Relaxed surfaces of Ru2Si3 (P-4c2)

Miller indices refer to the conventional cell with roughly a = 5.6 Å, c = 8.9 Å. A slab's termination, or an adsorbate's site, needn't be the most stable one. Unless it was free, the lattice is the bulk crystal's, which may come from another functional.

A (203) slab (48 Ru and 72 Si atoms), relaxed in r2SCAN with the first 50 atoms held:
120
Lattice="5.5683 0 0 0 24.3547 0 0 0 28.0873" pbc="T T F"
Si 4.765 5.917 11.637
Ru 2.784 0.227 11.659
Si 3.738 13.849 11.709
Si 1.65 9.624 11.76
Ru 2.784 4.539 11.897
Si 1.65 15.565 11.917
Si 3.738 19.583 12.085
Ru 0 21.028 12.135
Si 4.765 11.404 12.275
Ru 0 1.017 12.404
Si 1.83 6.805 12.722
Ru 2.784 17.539 12.672
Si 0.804 23.228 12.65
Si 3.918 2.581 12.773
Si 3.918 8.522 12.93
Ru 2.784 21.85 12.91
Si 1.83 12.54 13.098
Ru 0 13.984 13.148
Si 0.804 4.361 13.288
Ru 0 18.328 13.417
Ru 2.784 10.495 13.686
Si 4.765 16.184 13.663
Si 3.738 24.117 13.735
Si 1.65 19.892 13.786
Si 1.65 1.478 13.943
Ru 2.784 14.807 13.923
Si 3.738 5.496 14.111
Ru 0 6.941 14.161
Si 4.765 21.672 14.301
Ru 0 11.285 14.43
Ru 2.784 3.452 14.699
Si 0.804 9.141 14.676
Si 1.83 17.073 14.748
Si 3.918 12.848 14.799
Ru 2.784 7.763 14.936
Si 3.918 18.789 14.956
Si 1.83 22.808 15.124
Ru 0 24.252 15.174
Si 0.804 14.628 15.314
Ru 0 4.241 15.443
Si 4.765 2.097 15.689
Ru 2.784 20.763 15.712
Si 1.65 5.805 15.812
Si 3.738 10.03 15.761
Ru 2.784 0.72 15.949
Si 1.65 11.746 15.969
Si 3.738 15.764 16.137
Ru 0 17.208 16.187
Si 4.765 7.585 16.327
Ru 0 21.552 16.456
Si 1.643 23.431 7.92
Si 3.905 23.532 8.24
Ru 0.011 0.707 8.297
Si 4.079 16.084 8.327
Si 1.169 19.786 8.309
Ru 2.866 21.419 8.687
Si 0.842 2.88 8.845
Ru 2.69 1.302 8.984
Si 1.77 16.472 9.178
Ru 5.513 17.853 9.176
Ru 0.062 22.158 9.31
Si 1.389 8.893 9.378
Si 4.484 12.797 9.363
Si 3.521 3.679 9.548
Si 4.646 20.031 9.601
Ru 2.807 14.452 9.734
Si 1.616 5.335 9.898
Ru 2.718 18.718 9.932
Si 3.802 9.377 10.215
Ru 0.068 10.782 10.173
Ru 5.567 15.035 10.244
Si 0.961 24.179 10.246
Si 4.606 1.488 10.277
Si 0.991 12.96 10.578
Ru 2.76 7.308 10.717
Si 1.845 20.918 10.699
Si 3.942 16.696 10.763
Si 3.844 22.581 10.8
Ru 2.877 11.644 10.918
Si 1.906 2.342 11.085
Ru 5.529 3.721 11.082
Ru 5.531 8.037 11.311
Si 0.781 18.517 11.269
Ru 2.798 13.71 16.653
Si 3.858 23.106 16.715
Si 1.844 2.883 16.787
Si 0.82 19.385 16.828
Si 3.809 4.59 16.859
Ru 2.793 18.006 16.933
Ru 5.555 10.059 17.152
Si 1.868 8.744 17.284
Si 4.764 12.306 17.326
Si 0.798 0.53 17.368
Ru 5.549 14.49 17.494
Ru 2.853 6.628 17.7
Si 3.791 20.145 17.748
Ru 2.836 10.98 17.845
Si 1.816 21.838 17.848
Ru 0.023 3.069 18.184
Si 0.969 5.279 18.242
Si 3.748 1.651 18.319
Si 1.271 16.268 18.321
Si 4.754 17.799 18.315
Ru 0.048 7.439 18.451
Si 3.94 9.024 18.614
Si 1.588 12.996 18.619
Ru 2.73 23.906 18.693
Ru 2.766 3.849 18.833
Si 3.568 14.818 18.819
Ru 0.074 20.36 19.144
Si 4.655 22.544 19.052
Si 1.962 18.972 19.226
Si 4.37 5.541 19.273
Ru 5.527 0.357 19.467
Si 1.651 1.915 19.617
Ru 3.042 16.984 19.716
Ru 2.918 21.119 19.813
Ru 0.33 17.59 20.211
Si 1.205 22.734 20.193
Si 4.063 19.064 20.565

A (313) slab (56 Ru and 84 Si atoms), relaxed in r2SCAN with the first 56 atoms held:
140
Lattice="10.4657 0 0 -2.9626 17.3575 0 0 0 24.8069" pbc="T T F"
Si -0.337 3.575 10.398
Ru 1.746 4.764 10.436
Si 7.39 9.581 10.516
Si 3.415 11.757 10.538
Ru -0.692 10.6 10.613
Si 6.116 6.886 10.665
Si 3.638 0.059 10.753
Ru 8.816 7.757 10.791
Ru 6.416 13.599 10.991
Si -0.598 14.433 10.985
Si 0.609 7.005 11.085
Si 1.691 9.782 11.229
Ru 5.497 10.763 11.192
Si 4.27 3.845 11.357
Si 4.36 14.551 11.405
Ru 3.059 16.599 11.369
Si 8.405 0.261 11.467
Si 8.022 12.028 11.497
Ru 2.102 13.756 11.547
Ru 2.665 2.241 11.747
Si 7.167 15.573 11.91
Ru -1.217 16.762 11.948
Si 7.39 4.222 12.028
Ru -0.692 5.241 12.126
Si 3.415 6.398 12.05
Si 6.116 1.527 12.178
Ru 8.816 2.398 12.303
Si 0.676 12.058 12.266
Ru 6.416 8.24 12.504
Si -0.598 9.074 12.497
Si 0.609 1.646 12.598
Si 1.691 4.423 12.742
Ru 5.497 5.404 12.704
Si 4.36 9.192 12.918
Ru 3.059 11.24 12.882
Si 1.308 15.844 12.869
Si 8.022 6.669 13.009
Si 5.443 12.259 12.979
Ru 2.102 8.397 13.059
Ru -0.298 14.24 13.26
Si 7.167 10.214 13.423
Ru -1.217 11.403 13.461
Si 4.427 16.22 13.541
Si 3.415 1.039 13.563
Ru 6.811 17.239 13.638
Si 3.154 13.526 13.69
Si 0.676 6.699 13.778
Ru 5.854 14.396 13.816
Ru 6.416 2.881 14.016
Si -0.598 3.715 14.01
Si 8.112 13.645 14.11
Ru 5.497 0.045 14.217
Si -1.272 16.422 14.254
Si 4.36 3.833 14.43
Ru 3.059 5.881 14.394
Si 1.308 10.485 14.382
Ru 5.867 1.356 7.449
Si 0.139 2.971 7.591
Ru 1.974 15.758 7.614
Ru 2.385 3.955 7.707
Si 7.031 5.802 7.776
Ru 1.491 1.12 7.907
Si 0.315 13.994 7.929
Si 3.769 0.48 8.044
Si 3.908 11.275 8.034
Si 4.779 3.343 8.113
Ru 9.245 6.812 8.12
Si 3.547 8.879 8.132
Ru 8.607 4.02 8.261
Si 4.016 14.799 8.28
Si 7.251 17.011 8.316
Si 0.508 5.269 8.397
Si 8.372 10.846 8.44
Si 7.405 8.116 8.493
Ru 5.979 10.018 8.49
Ru 5.148 7.175 8.581
Ru 2.525 13.043 8.657
Si 0.108 8.549 9.042
Ru 1.789 10.261 8.985
Si 3.486 17.15 8.994
Si 3.652 5.434 9.089
Si 6.437 12.165 9.192
Ru -0.662 15.961 9.162
Si 7.136 2.456 9.267
Ru -1.639 13.052 9.305
Si 7.54 14.926 9.303
Ru 9.33 1.552 9.424
Si 2.702 2.529 9.405
Si 0.626 12.304 9.694
Ru 5.486 16.05 9.689
Si 1.649 15.272 9.788
Ru 6.059 4.637 9.869
Si 8.415 5.554 10.002
Ru 4.991 1.821 10.074
Si 1.023 0.824 10.187
Ru 2.651 7.648 10.154
Si 4.684 8.799 10.328
Si 7.921 1.136 14.391
Si 5.285 6.977 14.498
Ru 2.093 3.044 14.592
Si 6.981 5.013 14.745
Ru -0.168 8.811 14.792
Ru 9.221 6.011 15.002
Si 0.303 12.823 15.003
Si 4.398 10.789 15.084
Ru 6.798 11.877 15.165
Si 0.65 1.358 15.279
Ru 5.947 9.054 15.307
Si 2.323 8.251 15.421
Si 1.161 15.753 15.383
Si 7.033 15.739 15.533
Ru 3.388 14.89 15.563
Ru 2.484 12.098 15.66
Ru 2.977 0.48 15.824
Si 8.177 8.157 15.766
Si -1.328 10.961 15.778
Si 4.88 13.129 15.857
Si 1.208 5.125 15.961
Ru -1.062 15 16.077
Ru -0.389 3.428 16.237
Si 7.838 2.51 16.347
Ru 9.256 0.547 16.368
Si 5.332 1.176 16.437
Si 3.508 2.718 16.538
Si 4.329 5.511 16.519
Ru 6.629 6.48 16.55
Si 4.112 16.933 16.481
Ru 5.71 3.628 16.631
Si 0.09 7.374 16.728
Si 8.199 13.08 16.773
Ru 3.368 9.658 16.865
Si 8.238 4.777 17.003
Si 1.649 13.972 16.964
Ru 2.444 6.751 17.126
Si 7.15 10.121 17.077
Si 1.169 10.326 17.084
Si -1.962 17.057 17.086
Si 4.7 7.82 17.163
Ru -0.084 12.386 17.238
Ru -1.022 9.424 17.428

A (214) slab (56 Ru and 84 Si atoms), relaxed in r2SCAN with the first 58 atoms held:
140
Lattice="12.4511 0 0 4.9804 13.3321 0 0 0 27.1844" pbc="T T F"
Ru 6.226 1.706 11.474
Ru 3.735 3.388 11.457
Ru 8.716 8.372 11.474
Ru 6.226 10.054 11.457
Si 9.942 0.718 11.698
Si 8.126 3.199 11.699
Si 11.796 3.17 11.673
Si 5.016 12.024 11.758
Si 6.437 7.728 12.004
Si 10.994 7.921 12.176
Ru 12.451 0.955 12.318
Si 9.143 5.943 12.278
Ru 4.98 5.97 12.302
Si 13.269 5.996 12.325
Ru 14.941 7.621 12.318
Ru 7.471 12.636 12.302
Si 8.587 10.623 12.373
Si 2.509 1.599 12.482
Si 11.335 10.939 12.654
Si 9.926 13.247 12.846
Ru 13.696 3.567 13.129
Ru 11.206 5.248 13.113
Ru 16.186 10.233 13.129
Ru 13.696 11.914 13.113
Si 6.816 5.031 13.328
Si 7.506 0.553 13.413
Si 4.961 2.578 13.353
Si 3.145 5.059 13.354
Si 13.908 9.589 13.66
Si 6.014 9.781 13.831
Si 4.162 7.804 13.933
Ru 9.961 1.164 13.957
Ru 7.471 2.816 13.974
Ru 12.451 7.83 13.957
Si 8.289 7.856 13.98
Ru 9.961 9.482 13.974
Si 16.058 12.483 14.028
Si 9.98 3.46 14.137
Si 6.354 12.799 14.309
Si 12.416 1.776 14.501
Ru 3.735 0.443 14.768
Ru 8.716 5.427 14.784
Ru 6.226 7.109 14.768
Ru 11.206 12.093 14.784
Si 12.432 4.439 15.008
Si 10.616 6.92 15.009
Si 14.286 6.891 14.984
Si 2.525 2.413 15.068
Si 8.927 11.449 15.315
Si 13.485 11.642 15.486
Ru 4.98 3.025 15.612
Ru 2.49 4.676 15.629
Ru 7.471 9.691 15.612
Si 11.633 9.664 15.589
Si 15.76 9.717 15.635
Ru 4.98 11.342 15.629
Si 6.097 1.012 15.683
Si 5 5.32 15.793
Si 12.773 1.473 8.221
Si 1.938 4.744 8.199
Ru 3.826 6.193 8.3
Ru 6.255 4.525 8.369
Si 15.247 8.225 8.523
Si 13.063 9.212 8.742
Si 4.102 3.818 8.793
Si 8.361 3.799 8.91
Si 6.5 2.17 8.956
Ru 5.051 8.938 8.987
Ru 15.079 10.558 9.022
Si 13.874 12.578 9.022
Ru 2.327 2.354 9.1
Ru 12.366 3.95 9.146
Si 5.982 6.79 9.119
Si 5.152 11.258 9.281
Si 10.833 2.22 9.367
Si 7.403 9.267 9.486
Si 9.341 6.732 9.591
Ru 8.685 1.505 9.832
Ru 11.2 8.226 9.84
Si 4.218 1.169 9.946
Ru 13.737 6.484 9.881
Ru 16.248 13.152 9.899
Si 9.774 10.092 9.953
Si 7.648 11.78 9.978
Si 1.283 0.545 10.294
Si 11.544 5.879 10.324
Si 3.482 5.919 10.549
Ru 9.913 4.231 10.558
Ru 12.539 10.813 10.572
Si 1.609 4.005 10.682
Si 5.84 4.092 10.69
Ru 7.471 5.775 10.689
Ru 9.957 12.316 10.745
Si 12.385 13.078 10.938
Si 3.87 9.064 10.951
Si 13.179 8.637 11.218
Si 14.956 11.348 11.194
Si 9.009 1.313 16.032
Si 7.49 3.642 16.136
Ru 1.306 0.648 16.401
Ru 11.264 2.341 16.385
Ru 3.696 7.332 16.379
Ru 13.683 8.963 16.355
Si 9.376 8.818 16.485
Si 7.445 6.293 16.685
Si 5.651 8.729 16.679
Si 10.021 4.266 16.859
Si 3.817 0.867 17.085
Si 16.476 13.33 17.058
Ru 12.427 4.88 17.243
Si 12.324 7.191 17.23
Si 6.821 11.62 17.204
Ru 12.532 13.194 17.22
Ru 9.914 6.611 17.27
Ru 14.923 11.421 17.299
Si 10.689 11.594 17.298
Si 1.066 2.856 17.502
Si 3.761 3.589 17.695
Si 2.25 5.671 17.77
Ru 6.173 4.302 17.922
Ru 11.235 9.177 17.917
Ru 8.586 2.589 17.982
Si 12.848 10.849 18.131
Si 6.28 1.916 18.199
Si 15.209 9.076 18.165
Ru 8.721 10.633 18.172
Si 4.561 10.778 18.164
Si 4.923 6.23 18.332
Si 9.43 0.379 18.587
Ru 5.128 0.012 18.714
Ru 2.632 1.733 18.818
Si 8.478 4.794 18.798
Si 0.874 0.247 18.85
Ru 7.328 6.773 18.913
Si 9.253 8.276 18.936
Ru 4.907 8.48 18.852
Si 7.103 9.152 19.205
Ru 16.302 12.678 19.391
Si 8.109 12.708 19.522
Ru 6.291 11.301 19.609

A (223) slab (56 Ru and 84 Si atoms), relaxed in r2SCAN with the first 52 atoms held:
140
Lattice="7.8748 0 0 3.9374 21.2985 0 0 0 26.0139" pbc="T T F"
Si 7.276 15.024 10.907
Si 0.598 0.968 11.002
Ru 5.906 1.352 10.977
Si 10.077 20.264 11.033
Si 5.672 6.208 11.129
Ru 7.875 5.19 11.169
Si 7.875 7.782 11.275
Ru 5.906 9.028 11.362
Si 2.588 12.904 11.579
Si 5.287 12.904 11.579
Ru 7.875 12.904 11.579
Ru 5.906 16.78 11.796
Si 7.875 18.026 11.883
Si 5.672 19.6 12.029
Ru 7.875 20.618 11.989
Si 2.202 5.544 12.125
Ru 1.969 3.158 12.181
Si 4.536 3.542 12.156
Si 7.276 10.784 12.251
Ru 3.937 7.034 12.398
Si 7.276 3.283 12.545
Si 4.536 10.525 12.64
Ru 9.843 10.909 12.615
Si 2.202 8.523 12.672
Ru 3.937 14.747 12.808
Si 9.61 15.765 12.767
Si 3.937 17.339 12.913
Ru 9.843 18.586 13
Si 2.588 1.163 13.217
Si 5.287 1.163 13.217
Ru 7.875 1.163 13.217
Ru 5.906 5.039 13.434
Si 7.875 6.285 13.521
Ru 7.875 8.877 13.627
Si 5.672 7.859 13.668
Ru 5.906 12.715 13.819
Si 8.473 13.099 13.794
Si 6.14 15.101 13.763
Si 11.214 20.342 13.889
Ru 7.875 16.591 14.036
Si 3.339 12.84 14.183
Si 6.14 18.08 14.31
Si 8.473 20.082 14.278
Ru 5.906 20.467 14.253
Ru 3.937 3.006 14.446
Si 1.735 4.024 14.405
Si 3.937 5.598 14.551
Ru 1.969 6.845 14.638
Ru 3.937 10.72 14.855
Si 6.525 10.72 14.855
Si 9.224 10.72 14.855
Ru 9.843 14.596 15.073
Si 8.017 18.491 7.272
Ru 5.979 17.267 7.396
Si 5.85 19.688 7.378
Si 4.306 4.642 7.487
Ru 7.848 20.909 7.671
Ru 2.131 3.963 7.908
Si 1.904 8.618 8.007
Si 4.06 9.832 8.035
Si 2.48 1.504 8.058
Ru 3.908 7.323 8.089
Ru 9.9 11.042 8.273
Ru 3.994 15.126 8.314
Si 6.456 15.209 8.358
Si 9.723 16.032 8.363
Si 3.843 17.53 8.366
Si 3.882 20.462 8.469
Ru 9.893 19.036 8.614
Si 5.781 0.495 8.735
Ru 7.991 1.597 8.831
Si 8.433 5.598 8.82
Ru 5.961 5.406 8.943
Si 6.104 7.762 8.978
Si 3.157 13.013 9.004
Ru 7.839 9.295 9.165
Si 6.046 10.761 9.296
Si 8.115 12.124 9.339
Ru 5.866 13.213 9.385
Si 3.427 5.529 9.566
Ru 7.913 17 9.573
Si 5.875 18.171 9.569
Si 7.937 19.626 9.709
Si 6.586 3.332 9.815
Ru 5.901 20.753 9.782
Ru 4.021 3.275 9.854
Si 1.301 3.384 9.954
Ru 1.928 7.233 10.189
Si 3.934 8.473 10.235
Si 9.692 9.944 10.415
Ru 3.958 11.069 10.387
Si 4.536 15.266 10.512
Ru 9.869 14.957 10.557
Si 3.31 1.249 10.7
Si 9.998 17.324 10.691
Ru 3.937 18.718 10.73
Si 4.018 15.777 15.089
Ru 3.968 18.408 15.237
Si 6.256 3.344 15.305
Si 9.709 17.326 15.251
Si 0.71 1.183 15.405
Ru 5.89 0.97 15.459
Ru 7.914 5.009 15.678
Si 3.261 8.604 15.656
Si 5.972 6.248 15.762
Si 3.376 1.105 15.89
Si 8.115 7.735 15.943
Ru 5.828 8.713 15.951
Si 5.171 12.786 16.033
Ru 7.897 12.507 16.081
Si 7.707 14.967 16.076
Ru 5.922 16.458 16.271
Ru 7.91 20.258 16.488
Ru 1.963 2.878 16.563
Si 5.395 20.277 16.594
Si 4.01 4.009 16.721
Si 10.534 20.258 16.665
Si 2.407 12.699 16.816
Ru 3.886 6.573 16.894
Si 7.516 18.019 16.852
Ru 2.008 10.371 17.043
Si 1.959 5.229 17.198
Si 4.49 10.528 17.222
Ru 3.917 14.461 17.205
Si 7.186 10.562 17.43
Si 9.854 15.691 17.384
Si 4.026 17.088 17.425
Ru 9.829 18.128 17.406
Ru 7.902 0.828 17.536
Si 5.915 2.135 17.578
Ru 6.028 4.623 17.721
Si 7.995 3.316 17.868
Si 2.325 8.127 17.944
Si 5.802 7.244 18.148
Ru 7.888 8.45 18.097
Si 7.953 6.058 18.168
Ru 5.832 12.415 18.161
Si 7.865 13.622 18.306
Ru 7.804 16.015 18.31
Si 5.792 14.864 18.414

A (223) slab (56 Ru and 84 Si atoms), relaxed in r2SCAN with the first 52 atoms held:
140
Lattice="7.8748 0 0 3.9374 21.2985 0 0 0 26.0139" pbc="T T F"
Si 7.276 15.024 10.907
Si 0.598 0.968 11.002
Ru 5.906 1.352 10.977
Si 10.077 20.264 11.033
Si 5.672 6.208 11.129
Ru 7.875 5.19 11.169
Si 7.875 7.782 11.275
Ru 5.906 9.028 11.362
Si 2.588 12.904 11.579
Si 5.287 12.904 11.579
Ru 7.875 12.904 11.579
Ru 5.906 16.78 11.796
Si 7.875 18.026 11.883
Si 5.672 19.6 12.029
Ru 7.875 20.618 11.989
Si 2.202 5.544 12.125
Ru 1.969 3.158 12.181
Si 4.536 3.542 12.156
Si 7.276 10.784 12.251
Ru 3.937 7.034 12.398
Si 7.276 3.283 12.545
Si 4.536 10.525 12.64
Ru 9.843 10.909 12.615
Si 2.202 8.523 12.672
Ru 3.937 14.747 12.808
Si 9.61 15.765 12.767
Si 3.937 17.339 12.913
Ru 9.843 18.586 13
Si 2.588 1.163 13.217
Si 5.287 1.163 13.217
Ru 7.875 1.163 13.217
Ru 5.906 5.039 13.434
Si 7.875 6.285 13.521
Ru 7.875 8.877 13.627
Si 5.672 7.859 13.668
Ru 5.906 12.715 13.819
Si 8.473 13.099 13.794
Si 6.14 15.101 13.763
Si 11.214 20.342 13.889
Ru 7.875 16.591 14.036
Si 3.339 12.84 14.183
Si 6.14 18.08 14.31
Si 8.473 20.082 14.278
Ru 5.906 20.467 14.253
Ru 3.937 3.006 14.446
Si 1.735 4.024 14.405
Si 3.937 5.598 14.551
Ru 1.969 6.845 14.638
Ru 3.937 10.72 14.855
Si 6.525 10.72 14.855
Si 9.224 10.72 14.855
Ru 9.843 14.596 15.073
Si 8.016 18.485 7.273
Ru 5.989 17.263 7.399
Si 5.847 19.688 7.368
Si 4.309 4.628 7.501
Ru 7.858 20.895 7.665
Ru 2.127 3.973 7.899
Si 1.907 8.621 8.003
Si 4.064 9.834 8.023
Si 2.527 1.517 8.107
Ru 3.905 7.32 8.089
Ru 9.904 11.041 8.267
Ru 3.995 15.13 8.318
Si 6.456 15.203 8.36
Si 9.752 16.109 8.366
Si 3.868 17.543 8.359
Si 3.874 20.46 8.474
Ru 9.896 19.008 8.614
Si 5.776 0.526 8.719
Ru 7.997 1.595 8.834
Si 8.436 5.605 8.823
Ru 5.963 5.41 8.944
Si 6.107 7.764 8.978
Si 3.226 12.988 8.977
Ru 7.844 9.302 9.167
Si 6.024 10.747 9.252
Si 8.101 12.082 9.354
Ru 5.861 13.204 9.384
Si 3.42 5.53 9.57
Ru 7.911 16.997 9.579
Si 5.883 18.178 9.573
Si 7.944 19.631 9.706
Si 6.583 3.324 9.796
Ru 5.903 20.752 9.778
Ru 4.016 3.283 9.855
Si 1.302 3.386 9.951
Ru 1.927 7.24 10.191
Si 3.938 8.472 10.231
Si 9.699 9.942 10.417
Ru 3.957 11.069 10.393
Si 4.538 15.262 10.512
Ru 9.856 14.955 10.551
Si 3.31 1.253 10.705
Si 9.998 17.325 10.697
Ru 3.938 18.717 10.732
Si 4.017 15.781 15.091
Ru 3.967 18.409 15.237
Si 6.249 3.349 15.314
Si 9.702 17.333 15.254
Si 0.706 1.184 15.406
Ru 5.89 0.971 15.459
Ru 7.915 5.01 15.679
Si 3.265 8.602 15.651
Si 5.974 6.252 15.759
Si 3.376 1.106 15.89
Si 8.118 7.741 15.942
Ru 5.829 8.713 15.949
Si 5.174 12.788 16.035
Ru 7.898 12.507 16.081
Si 7.709 14.971 16.082
Ru 5.923 16.461 16.273
Ru 7.91 20.259 16.488
Ru 1.961 2.877 16.565
Si 5.396 20.282 16.593
Si 4.008 4.007 16.72
Si 10.53 20.259 16.662
Si 2.41 12.7 16.814
Ru 3.889 6.572 16.892
Si 7.504 18.026 16.884
Ru 2.01 10.371 17.042
Si 1.959 5.233 17.192
Si 4.49 10.533 17.221
Ru 3.919 14.464 17.204
Si 7.194 10.564 17.437
Si 9.855 15.694 17.38
Si 4.025 17.095 17.426
Ru 9.826 18.132 17.408
Ru 7.899 0.828 17.539
Si 5.91 2.133 17.583
Ru 6.026 4.618 17.713
Si 7.993 3.313 17.873
Si 2.326 8.128 17.934
Si 5.801 7.252 18.147
Ru 7.891 8.45 18.099
Si 7.948 6.056 18.171
Ru 5.838 12.415 18.162
Si 7.875 13.618 18.311
Ru 7.811 16.013 18.316
Si 5.801 14.857 18.407

A (102) slab (24 Ru and 36 Si atoms), relaxed in r2SCAN+rVV10 with the first 26 atoms held:
60
Lattice="5.5585 0 0 0 14.2069 0 0 0 24.5928" pbc="T T F"
Si 3.731 2.7 10.461
Si 1.828 9.804 10.461
Si 4.758 0.205 10.671
Si 0.801 7.308 10.671
Si 1.647 4.37 10.909
Si 3.912 11.473 10.909
Si 1.828 1.212 11.646
Si 3.731 8.315 11.646
Ru 0 2.63 11.9
Ru 2.779 6.211 11.937
Ru 0 9.733 11.9
Ru 2.779 13.315 11.937
Si 4.758 4.731 12.722
Si 0.801 11.834 12.722
Ru 2.779 3.333 12.784
Ru 0 6.885 12.784
Ru 2.779 10.436 12.784
Ru 0 13.988 12.784
Si 3.912 1.273 13.373
Si 1.647 8.377 13.373
Si 1.828 5.454 13.922
Si 3.731 12.558 13.922
Si 0.801 2.958 14.132
Si 4.758 10.062 14.132
Si 1.647 0.02 14.37
Si 3.912 7.123 14.37
Si 4.114 5.326 7.42
Si 1.445 12.429 7.42
Si 4.476 1.998 7.962
Si 1.083 9.101 7.962
Si 1.765 5.646 8.316
Si 3.794 12.749 8.316
Ru 5.489 7 8.506
Ru 0.07 14.104 8.506
Ru 2.798 3.573 8.582
Ru 2.761 10.677 8.582
Si 0.978 1.99 9.231
Ru 5.55 4.082 9.195
Si 4.581 9.093 9.231
Ru 0.009 11.185 9.195
Ru 2.865 0.65 9.379
Ru 2.693 7.753 9.379
Si 3.92 5.651 9.913
Si 1.639 12.755 9.913
Si 3.736 3.986 15.211
Si 1.822 11.09 15.211
Ru 2.718 1.866 15.377
Ru 0.031 5.378 15.351
Ru 2.84 8.97 15.377
Ru 5.527 12.482 15.351
Si 4.598 0.445 15.78
Si 0.961 7.549 15.78
Ru 2.76 6.065 16.116
Ru 2.799 13.169 16.116
Ru 5.514 2.56 16.225
Ru 0.044 9.663 16.225
Si 1.68 4.032 16.6
Si 3.879 11.135 16.6
Si 1.229 0.584 16.875
Si 4.33 7.688 16.875

A (112) slab (32 Ru and 48 Si atoms), relaxed in r2SCAN+rVV10 with the first 28 atoms held:
80
Lattice="7.8609 0 0 0 11.8339 0 0 0 26.1719" pbc="T T F"
Si 6.13 6.829 11.141
Si 3.332 4.537 11.246
Si 1.345 2.348 11.617
Ru 3.93 2.348 11.617
Si 6.516 2.348 11.617
Ru 0 8.265 11.617
Si 3.332 0.16 11.987
Si 6.13 9.701 12.093
Si 0.598 11.682 12.338
Ru 5.896 0.234 12.367
Ru 1.965 6.151 12.367
Si 3.93 7.372 12.623
Si 1.731 8.907 12.987
Ru 0 4.001 13.086
Ru 3.93 9.918 13.086
Si 5.661 5.013 13.185
Si 0 6.548 13.549
Ru 1.965 1.851 13.805
Si 4.529 2.238 13.834
Ru 5.896 7.768 13.805
Si 2.2 4.218 14.079
Si 7.263 1.926 14.184
Ru 3.93 5.654 14.555
Ru 0 11.571 14.555
Si 2.585 11.571 14.555
Si 5.276 11.571 14.555
Si 7.263 9.383 14.925
Si 2.2 7.091 15.031
Ru 7.815 9.469 7.376
Si 5.785 10.588 7.46
Si 7.852 11.809 7.802
Ru 1.97 7.221 8.001
Si 7.516 7.236 7.96
Si 3.986 8.381 8.006
Ru 5.829 1.119 8.106
Si 1.954 9.643 8.41
Ru 0.111 4.959 8.64
Si 7.296 2.774 8.812
Si 2.522 5.122 8.757
Ru 3.926 10.774 8.779
Si 5.785 5.895 8.859
Si 4.511 2.79 9.307
Ru 5.897 8.534 9.312
Si 2.41 0.616 9.416
Ru 2.006 2.962 9.509
Si 7.681 10.059 9.759
Si 5.234 0.374 10.143
Ru 0.009 0.731 10.167
Ru 3.914 6.66 10.183
Si 1.726 7.655 10.242
Si 4.004 9.176 10.632
Ru 5.869 4.468 10.832
Si 0.585 4.843 10.864
Ru 1.95 10.372 10.882
Ru 5.881 3.548 15.29
Si 4.515 9.077 15.308
Ru 1.938 9.452 15.34
Si 0.074 4.744 15.54
Si 5.657 6.265 15.93
Ru 3.939 1.355 16.005
Si 1.304 1.712 16.029
Ru 7.844 7.26 15.989
Si 3.75 3.86 16.413
Ru 5.936 10.957 16.663
Si 6.341 1.47 16.756
Ru 1.966 5.385 16.86
Si 0.581 11.13 16.865
Si 1.855 8.024 17.313
Ru 7.857 3.145 17.393
Si 6.452 8.798 17.415
Si 3.366 11.146 17.36
Ru 4.041 8.961 17.532
Si 5.885 4.277 17.762
Ru 1.898 0.967 18.066
Si 0.056 5.539 18.166
Si 3.585 6.684 18.212
Ru 5.901 6.698 18.171
Si 3.921 2.11 18.37
Si 1.854 3.332 18.712
Ru 3.884 4.451 18.796

A (102) slab (24 Ru and 36 Si atoms), relaxed in r2SCAN+rVV10 with the first 26 atoms held:
60
Lattice="5.5585 0 0 0 14.2069 0 0 0 24.8028" pbc="T T F"
Si 1.828 5.454 10.461
Si 3.731 12.558 10.461
Si 0.801 2.958 10.671
Si 4.758 10.062 10.671
Si 1.647 0.02 10.909
Si 3.912 7.123 10.909
Si 3.731 3.966 11.646
Si 1.828 11.069 11.646
Ru 2.779 1.862 11.937
Ru 0 5.383 11.9
Ru 2.779 8.965 11.937
Ru 0 12.487 11.9
Si 4.758 0.381 12.722
Si 0.801 7.485 12.722
Ru 0 2.535 12.784
Ru 2.779 6.087 12.784
Ru 0 9.639 12.784
Ru 2.779 13.19 12.784
Si 1.647 4.027 13.373
Si 3.912 11.131 13.373
Si 1.828 1.105 13.922
Si 3.731 8.208 13.922
Si 4.758 5.712 14.132
Si 0.801 12.816 14.132
Si 3.912 2.774 14.37
Si 1.647 9.877 14.37
Si 4.181 0.923 7.429
Si 1.089 4.797 8.049
Si 4.473 11.814 8.033
Si 3.884 8.342 8.344
Si 1.762 1.28 8.385
Ru 5.486 2.647 8.515
Ru 2.864 6.282 8.631
Ru 0.07 9.775 8.562
Ru 2.784 13.407 8.556
Ru 0.035 6.806 9.23
Ru 5.544 13.933 9.218
Si 4.579 4.738 9.277
Si 0.97 11.835 9.277
Ru 2.687 3.394 9.379
Ru 2.861 10.537 9.399
Si 1.76 8.361 9.667
Si 3.934 1.308 9.922
Si 1.795 6.713 14.981
Si 3.731 13.839 15.223
Ru 0.027 1.023 15.353
Ru 2.849 4.63 15.381
Ru 5.515 8.13 15.387
Ru 2.734 11.709 15.384
Si 0.952 3.19 15.827
Si 4.57 10.283 15.875
Ru 2.77 1.723 16.109
Ru 2.691 8.75 16.159
Ru 0.045 5.341 16.267
Ru 5.518 12.425 16.25
Si 3.748 6.676 16.65
Si 1.666 13.917 16.628
Si 1.24 10.503 16.885
Si 4.316 3.314 16.972
Si 1.275 7.081 17.412
